Relaxed structures: P-3m1 ZrTe2(0001) on Fm-3m CoSi2(111)

12 cells of ZrTe2(0001) on 13 of CoSi2(111), with [01-10] along [3-41]; the film is strained by −2.1% and −2.1% in the plane and +1.8% along its normal. The learned potential PET-MAD placed the film on the substrate, for up to three pairs of terminations. DFT then relaxed up to 6 Å on each side of the interface, with the rest of the substrate held and the rest of the film rigid, and the same atoms of each slab alone.

The interface (52 Co, 104 Si, 48 Te and 24 Zr atoms), relaxed in r2SCAN+rVV10:
228
Lattice="-3.7533 13.0017 0 -9.3832 -9.7513 0 0 0 38.4" pbc="T T F"
Si -9.389 -7.583 7.459
Si -7.512 -4.333 7.459
Si -9.389 -1.083 7.459
Si -5.635 -1.083 7.459
Si -1.882 -1.083 7.459
Si -11.265 2.168 7.459
Si -7.512 2.168 7.459
Si -3.759 2.168 7.459
Si -9.389 5.418 7.459
Si -5.635 5.418 7.459
Si -1.882 5.418 7.459
Si -7.512 8.669 7.459
Si -3.759 8.669 7.459
Co -7.511 -6.503 8.076
Co -9.387 -3.252 8.076
Co -5.634 -3.252 8.076
Co -11.264 -0.002 8.076
Co -7.511 -0.002 8.076
Co -3.757 -0.002 8.076
Co -0.004 -0.002 8.076
Co -9.387 3.248 8.076
Co -5.634 3.248 8.076
Co -1.881 3.248 8.076
Co -7.511 6.499 8.076
Co -3.757 6.499 8.076
Co -5.634 9.749 8.076
Si -9.387 -5.418 8.853
Si -5.634 -5.418 8.853
Si -11.264 -2.167 8.853
Si -7.51 -2.167 8.853
Si -3.757 -2.167 8.853
Si -9.387 1.083 8.853
Si -5.634 1.083 8.853
Si -1.88 1.083 8.853
Si -11.264 4.333 8.853
Si -7.51 4.333 8.853
Si -3.757 4.333 8.853
Si -5.634 7.584 8.853
Si -3.757 10.834 8.853
Si -7.509 -6.499 10.376
Si -9.386 -3.249 10.376
Si -5.633 -3.249 10.376
Si -11.263 0.001 10.376
Si -7.509 0.001 10.376
Si -3.756 0.001 10.376
Si -0.003 0.001 10.376
Si -9.386 3.252 10.376
Si -5.633 3.252 10.376
Si -1.879 3.252 10.376
Si -7.509 6.502 10.376
Si -3.756 6.502 10.376
Si -5.633 9.753 10.376
Co -9.39 -5.417 11.149
Co -5.636 -5.417 11.149
Co -11.266 -2.167 11.149
Co -7.513 -2.167 11.149
Co -3.76 -2.167 11.149
Co -9.39 1.084 11.149
Co -5.636 1.084 11.149
Co -1.883 1.084 11.149
Co -11.266 4.334 11.149
Co -7.513 4.334 11.149
Co -3.76 4.334 11.149
Co -5.636 7.585 11.149
Co -3.76 10.835 11.149
Si -9.387 -7.583 11.916
Si -7.51 -4.333 11.916
Si -9.387 -1.083 11.916
Si -5.633 -1.083 11.916
Si -1.88 -1.083 11.916
Si -11.263 2.168 11.916
Si -7.51 2.168 11.916
Si -3.757 2.168 11.916
Si -9.387 5.418 11.916
Si -5.633 5.418 11.916
Si -1.88 5.418 11.916
Si -7.51 8.669 11.916
Si -3.757 8.669 11.916
Si -5.619 1.069 13.438
Si -7.501 4.324 13.438
Si -3.74 4.327 13.439
Si -9.369 -5.45 13.452
Si -5.604 -5.414 13.452
Si -11.269 -2.16 13.454
Si -7.52 -2.169 13.451
Si -3.723 -2.17 13.455
Si -1.854 1.046 13.455
Si -9.405 1.077 13.453
Si -11.255 4.301 13.454
Si -5.604 7.6 13.455
Si -3.745 10.826 13.457
Co -9.371 -7.633 14.238
Co -7.497 -4.347 14.199
Co -9.41 -1.078 14.239
Co -5.62 -1.097 14.187
Co -7.505 2.147 14.168
Co -3.734 2.153 14.165
Co -9.377 5.403 14.187
Co -5.623 5.415 14.166
Co -1.867 5.409 14.187
Co -7.468 8.676 14.236
Co -1.845 -1.105 14.286
Co -11.276 2.142 14.286
Co -3.746 8.686 14.284
Si -7.491 -6.518 14.935
Si -9.379 -3.269 14.931
Si -5.623 -3.258 14.932
Si -7.506 -0.015 14.924
Si -3.754 -0.006 14.929
Si -9.366 3.238 14.931
Si -5.621 3.237 14.886
Si -1.863 3.23 14.92
Si -7.494 6.494 14.921
Si -3.747 6.479 14.927
Si -11.26 -0.013 15.07
Si -13.124 3.232 15.072
Si -5.62 9.746 15.067
Si -7.465 2.15 16.431
Si -3.75 2.18 16.428
Si -5.633 5.383 16.43
Si -9.352 -7.61 16.53
Si -7.494 -4.348 16.502
Si -9.39 -1.101 16.532
Si -5.628 -1.074 16.471
Si -9.346 5.4 16.47
Si -1.878 5.386 16.472
Si -7.492 8.674 16.53
Si -1.884 -1.081 16.575
Si -11.225 2.164 16.575
Si -3.746 8.634 16.574
Co -5.615 3.238 17.139
Co -7.472 -6.522 17.198
Co -9.389 -3.277 17.194
Co -5.623 -3.241 17.194
Co -7.509 -0.022 17.188
Co -3.76 0.026 17.198
Co -9.327 3.235 17.2
Co -1.846 3.229 17.184
Co -7.494 6.505 17.185
Co -3.764 6.455 17.194
Co -11.261 -0.026 17.517
Co -13.105 3.238 17.522
Co -5.628 9.756 17.508
Si -9.283 1.115 17.846
Si -5.651 1.108 17.828
Si -1.95 1.128 17.843
Si -7.451 4.33 17.828
Si -3.757 4.281 17.823
Si -5.626 7.475 17.843
Si -9.367 -5.429 17.855
Si -5.622 -5.422 17.857
Si -11.254 -2.281 17.894
Si -7.503 -2.184 17.854
Si -3.834 -2.123 17.894
Si -11.155 4.372 17.898
Si -3.747 10.823 17.858
Te -0.545 0.039 20.262
Te -10.914 0.447 20.261
Te -5.378 9.224 20.259
Te -9.081 -5.919 20.5
Te -5.333 -4.94 20.501
Te -8.053 -2.187 20.501
Te -4.331 -1.119 20.466
Te -7.092 1.604 20.504
Te -3.462 2.773 20.503
Te -10.025 4.303 20.47
Te -6.292 5.328 20.503
Te -2.482 6.524 20.466
Zr -2.76 0.577 22.217
Zr -9.338 2.094 22.222
Zr -4.738 7.035 22.213
Zr -3.735 10.819 22.151
Zr -8.458 -8.112 22.269
Zr -7.49 -4.349 22.325
Zr -3.74 -3.306 22.267
Zr -10.264 -1.625 22.267
Zr -6.472 -0.564 22.308
Zr -1.898 4.388 22.307
Zr -8.469 5.88 22.309
Zr -5.612 3.234 22.395
Te -2.126 -1.636 23.96
Te -11.578 2.655 23.959
Te -3.135 8.688 23.957
Te -6.899 -6.538 24.099
Te -9.684 -3.766 24.095
Te -5.887 -2.743 24.096
Te -8.723 -0.016 24.062
Te -4.91 1.043 24.108
Te -1.242 2.169 24.062
Te -7.861 3.723 24.11
Te -4.068 4.941 24.107
Te -6.872 7.556 24.062
Te -9.038 -5.972 27.234
Te -5.285 -4.889 27.234
Te -8.1 -2.18 27.234
Te -4.347 -1.097 27.234
Te -0.593 -0.013 27.234
Te -10.915 0.528 27.234
Te -7.162 1.612 27.234
Te -3.408 2.695 27.234
Te -9.977 4.321 27.234
Te -6.223 5.404 27.234
Te -2.47 6.488 27.234
Te -5.285 9.196 27.234
Zr -8.413 -8.149 29.038
Zr -7.475 -4.357 29.038
Zr -3.722 -3.273 29.038
Zr -10.29 -1.648 29.038
Zr -6.536 -0.565 29.038
Zr -2.783 0.519 29.038
Zr -9.351 2.144 29.038
Zr -5.598 3.228 29.038
Zr -1.845 4.311 29.038
Zr -8.413 5.936 29.038
Zr -4.66 7.02 29.038
Zr -3.722 10.812 29.038
Te -6.846 -6.514 30.847
Te -9.661 -3.805 30.847
Te -5.907 -2.722 30.847
Te -2.154 -1.638 30.847
Te -8.722 -0.013 30.847
Te -4.969 1.07 30.847
Te -1.216 2.154 30.847
Te -11.537 2.696 30.847
Te -7.784 3.779 30.847
Te -4.031 4.863 30.847
Te -6.846 7.571 30.847
Te -3.092 8.655 30.847

The strained slab of P-3m1 ZrTe2(0001) alone (48 Te and 24 Zr atoms), relaxed in r2SCAN+rVV10:
72
Lattice="-3.7533 13.0017 0 -9.3832 -9.7513 0 0 0 24" pbc="T T F"
Te -9.043 -5.977 6.753
Te -5.288 -4.893 6.753
Te -8.104 -2.183 6.753
Te -4.349 -1.101 6.753
Te -0.596 -0.017 6.754
Te -10.918 0.525 6.754
Te -7.166 1.608 6.753
Te -3.411 2.691 6.753
Te -9.982 4.316 6.753
Te -6.227 5.401 6.753
Te -2.474 6.485 6.753
Te -5.289 9.193 6.753
Zr -8.417 -8.151 8.564
Zr -7.478 -4.357 8.563
Zr -3.724 -3.274 8.563
Zr -10.294 -1.647 8.563
Zr -6.54 -0.567 8.562
Zr -2.786 0.519 8.563
Zr -9.353 2.143 8.564
Zr -5.6 3.226 8.564
Zr -1.846 4.311 8.563
Zr -8.418 5.936 8.563
Zr -4.664 7.017 8.563
Zr -3.725 10.81 8.565
Te -6.849 -6.515 10.368
Te -9.664 -3.807 10.368
Te -5.911 -2.724 10.368
Te -2.159 -1.64 10.368
Te -8.724 -0.015 10.368
Te -4.972 1.069 10.367
Te -1.219 2.153 10.368
Te -11.54 2.695 10.368
Te -7.787 3.777 10.368
Te -4.034 4.861 10.368
Te -6.849 7.569 10.368
Te -3.095 8.652 10.368
Te -9.034 -5.976 13.635
Te -5.28 -4.892 13.635
Te -8.095 -2.184 13.635
Te -4.342 -1.1 13.635
Te -0.589 -0.017 13.635
Te -10.91 0.525 13.635
Te -7.157 1.608 13.635
Te -3.404 2.692 13.635
Te -9.972 4.317 13.635
Te -6.219 5.401 13.635
Te -2.466 6.484 13.635
Te -5.28 9.193 13.635
Zr -8.409 -8.152 15.439
Zr -7.47 -4.36 15.439
Zr -3.717 -3.277 15.439
Zr -10.285 -1.652 15.439
Zr -6.532 -0.568 15.439
Zr -2.779 0.515 15.439
Zr -9.347 2.14 15.439
Zr -5.594 3.224 15.439
Zr -1.84 4.307 15.439
Zr -8.409 5.933 15.439
Zr -4.655 7.016 15.439
Zr -3.717 10.808 15.439
Te -6.841 -6.517 17.247
Te -9.656 -3.809 17.247
Te -5.903 -2.725 17.247
Te -2.15 -1.642 17.247
Te -8.718 -0.017 17.247
Te -4.965 1.067 17.247
Te -1.211 2.15 17.247
Te -11.533 2.692 17.247
Te -7.779 3.776 17.247
Te -4.026 4.859 17.247
Te -6.841 7.568 17.247
Te -3.088 8.651 17.247
